Relaxed structures: P6/mmm LaCu2(0001) on Fm-3m Au(111)

4 cells of LaCu2(0001) on 9 of Au(111), with [2-1-10] along [10-1]; the film is strained by +1.8% and +1.8% in the plane and −2.7% along its normal. The learned potential PET-MAD placed the film on the substrate, for up to three pairs of terminations. DFT then relaxed up to 6 Å on each side of the interface, with the rest of the substrate held and the rest of the film rigid, and the same atoms of each slab alone.

The interface (45 Au, 24 Cu and 12 La atoms), relaxed in r2SCAN+rVV10:
81
Lattice="8.722 0 0 -4.361 7.5535 0 0 0 34.56" pbc="T T F"
Au 0.001 1.676 6.93
Au 2.909 1.676 6.93
Au 5.816 1.676 6.93
Au -1.452 4.194 6.93
Au 1.455 4.194 6.93
Au 4.362 4.194 6.93
Au -2.906 6.712 6.93
Au 0.001 6.712 6.93
Au 2.909 6.712 6.93
Au 1.454 2.514 9.358
Au 4.361 2.514 9.358
Au 7.269 2.514 9.358
Au 0 5.032 9.358
Au 2.907 5.032 9.358
Au 5.815 5.032 9.358
Au -1.454 7.55 9.358
Au 1.454 7.55 9.358
Au 4.361 7.55 9.358
Au 1.454 0.839 11.729
Au 4.361 0.839 11.729
Au 7.268 0.839 11.729
Au 0 3.357 11.729
Au 2.907 3.357 11.729
Au 5.815 3.357 11.729
Au -1.454 5.875 11.729
Au 1.454 5.875 11.729
Au 4.361 5.875 11.729
Au 1.513 4.127 14.04
Au -1.448 4.175 13.987
Au 5.79 1.658 14.078
Au 4.368 4.135 14.075
Au 2.985 6.719 14.063
Au -2.861 6.762 14.127
Au 0.005 6.757 14.051
Au 0.072 1.662 14.159
Au 2.919 1.654 14.258
Au 0.036 5.013 16.192
Au -2.888 5.003 16.33
Au 7.191 2.535 16.351
Au 2.957 5.03 16.367
Au 1.591 7.51 16.381
Au 0.167 0.058 16.627
Au 4.255 2.44 16.73
Au 1.292 2.72 17.388
Au -1.313 7.297 17.365
Cu -1.192 4.352 18.362
Cu 1.154 5.676 18.375
Cu 7.669 1.714 18.642
Cu 5.309 0.692 18.67
Cu 3.261 4.261 18.734
Cu 5.316 5.725 18.669
Cu 1.078 0.588 19.027
Cu 3.189 1.838 19.066
La 5.529 3.17 20.408
La -1.053 6.692 20.447
La 3.103 6.835 20.447
La 0.903 3.279 20.456
Cu 1.047 0.586 22.023
Cu 3.198 1.851 21.973
Cu 3.228 4.34 22.244
Cu 5.382 0.605 22.295
Cu 7.57 1.834 22.318
Cu 5.372 5.641 22.275
Cu -1.164 4.362 22.469
Cu 1.04 5.63 22.457
La 1.029 3.107 24.138
La 5.39 3.107 24.138
La -1.151 6.883 24.138
La 3.21 6.883 24.138
Cu 1.04 0.592 26.04
Cu 5.401 0.592 26.04
Cu 3.218 1.85 26.038
Cu 7.579 1.85 26.038
Cu -1.14 4.368 26.04
Cu 3.221 4.368 26.04
Cu 1.037 5.627 26.038
Cu 5.398 5.627 26.038
La 1.037 3.108 27.625
La 5.398 3.108 27.625
La -1.143 6.885 27.625
La 3.218 6.885 27.625

The strained slab of P6/mmm LaCu2(0001) alone (24 Cu and 12 La atoms), relaxed in r2SCAN+rVV10:
36
Lattice="8.722 0 0 -4.361 7.5535 0 0 0 22.4" pbc="T T F"
Cu 1.021 0.6 6.724
Cu 5.382 0.6 6.721
Cu 3.214 1.852 6.722
Cu 7.576 1.851 6.723
Cu -1.159 4.377 6.721
Cu 3.202 4.377 6.72
Cu 1.034 5.628 6.719
Cu 5.395 5.629 6.722
La 1.028 3.115 8.406
La 5.388 3.114 8.406
La -1.152 6.889 8.406
La 3.207 6.889 8.406
Cu 1.036 0.587 10.316
Cu 5.397 0.587 10.318
Cu 3.198 1.857 10.318
Cu 7.559 1.857 10.317
Cu -1.144 4.364 10.318
Cu 3.217 4.364 10.319
Cu 1.017 5.634 10.32
Cu 5.378 5.634 10.318
La 1.025 3.108 12.158
La 5.386 3.108 12.158
La -1.156 6.885 12.158
La 3.205 6.885 12.158
Cu 1.036 0.593 14.059
Cu 5.397 0.593 14.059
Cu 3.214 1.852 14.057
Cu 7.575 1.852 14.057
Cu -1.145 4.37 14.059
Cu 3.216 4.37 14.059
Cu 1.033 5.628 14.057
Cu 5.394 5.628 14.057
La 1.033 3.11 15.644
La 5.394 3.11 15.644
La -1.147 6.887 15.644
La 3.214 6.887 15.644

The interface (45 Au, 24 Cu and 12 La atoms), relaxed in r2SCAN+rVV10:
81
Lattice="8.722 0 0 -4.361 7.5535 0 0 0 34.56" pbc="T T F"
Au 0.001 1.676 6.66
Au 2.909 1.676 6.66
Au 5.816 1.676 6.66
Au -1.452 4.194 6.66
Au 1.455 4.194 6.66
Au 4.362 4.194 6.66
Au -2.906 6.712 6.66
Au 0.001 6.712 6.66
Au 2.909 6.712 6.66
Au 1.454 2.514 9.088
Au 4.361 2.514 9.088
Au 7.269 2.514 9.088
Au 0 5.032 9.088
Au 2.907 5.032 9.088
Au 5.815 5.032 9.088
Au -1.454 7.55 9.088
Au 1.454 7.55 9.088
Au 4.361 7.55 9.088
Au 1.454 0.839 11.459
Au 4.361 0.839 11.459
Au 7.268 0.839 11.459
Au 0 3.357 11.459
Au 2.907 3.357 11.459
Au 5.815 3.357 11.459
Au -1.454 5.875 11.459
Au 1.454 5.875 11.459
Au 4.361 5.875 11.459
Au -2.921 6.689 13.736
Au 0.067 6.687 13.704
Au 2.938 1.697 13.768
Au -1.433 4.146 13.804
Au 1.508 4.166 13.826
Au 2.946 6.689 13.844
Au 0.007 1.677 13.884
Au 5.86 1.683 13.86
Au 4.379 4.169 13.893
Au -1.369 7.472 15.939
Au 0.077 5.019 16.101
Au -2.795 5.039 16.192
Au 1.497 7.489 16.181
Au 1.564 2.438 16.303
Au -4.244 7.51 16.259
Au 4.413 2.392 16.368
Au 2.991 5 16.547
Au -1.39 2.528 16.579
La 7.226 0.245 18.835
La 2.844 0.323 18.804
La 0.694 4 18.824
La 5.064 4.009 18.854
Cu -1.493 5.303 20.641
Cu 0.654 6.556 20.628
Cu 0.683 1.506 20.675
Cu 5.037 1.502 20.674
Cu -1.506 2.776 20.672
Cu 2.85 2.774 20.692
Cu 2.857 5.29 20.665
Cu -3.682 6.558 20.664
La 2.85 0.256 22.536
La 7.204 0.256 22.523
La 0.662 4.039 22.523
La 5.031 4.036 22.532
Cu 0.671 1.516 24.328
Cu 5.032 1.516 24.328
Cu -1.511 2.774 24.327
Cu 2.85 2.774 24.327
Cu -1.509 5.292 24.328
Cu 2.852 5.292 24.328
Cu -3.691 6.551 24.327
Cu 0.67 6.551 24.327
La 2.857 0.258 26.204
La 7.218 0.258 26.204
La 0.676 4.035 26.204
La 5.037 4.035 26.204
Cu 0.676 1.522 27.884
Cu 5.037 1.522 27.884
Cu -1.505 2.78 27.887
Cu 2.856 2.78 27.887
Cu -1.504 5.298 27.884
Cu 2.857 5.298 27.884
Cu -3.685 6.556 27.887
Cu 0.676 6.556 27.887

The strained slab of P6/mmm LaCu2(0001) alone (24 Cu and 12 La atoms), relaxed in r2SCAN+rVV10:
36
Lattice="8.722 0 0 -4.361 7.5535 0 0 0 22.4" pbc="T T F"
La 2.856 0.245 6.691
La 7.217 0.245 6.691
La 0.675 4.022 6.691
La 5.036 4.022 6.691
Cu 0.669 1.509 8.319
Cu 5.03 1.509 8.319
Cu -1.498 2.76 8.319
Cu 2.863 2.76 8.319
Cu -1.511 5.286 8.319
Cu 2.85 5.286 8.319
Cu -3.678 6.537 8.319
Cu 0.683 6.537 8.319
La 2.857 0.25 10.235
La 7.218 0.25 10.235
La 0.676 4.027 10.235
La 5.037 4.027 10.235
Cu 0.68 1.51 12.08
Cu 5.041 1.51 12.08
Cu -1.503 2.769 12.078
Cu 2.858 2.769 12.078
Cu -1.501 5.287 12.08
Cu 2.86 5.287 12.08
Cu -3.683 6.546 12.078
Cu 0.678 6.546 12.078
La 2.865 0.253 13.955
La 7.226 0.253 13.955
La 0.685 4.03 13.955
La 5.046 4.03 13.955
Cu 0.684 1.516 15.636
Cu 5.045 1.516 15.636
Cu -1.497 2.774 15.639
Cu 2.864 2.774 15.639
Cu -1.496 5.293 15.636
Cu 2.865 5.293 15.636
Cu -3.677 6.551 15.639
Cu 0.684 6.551 15.639
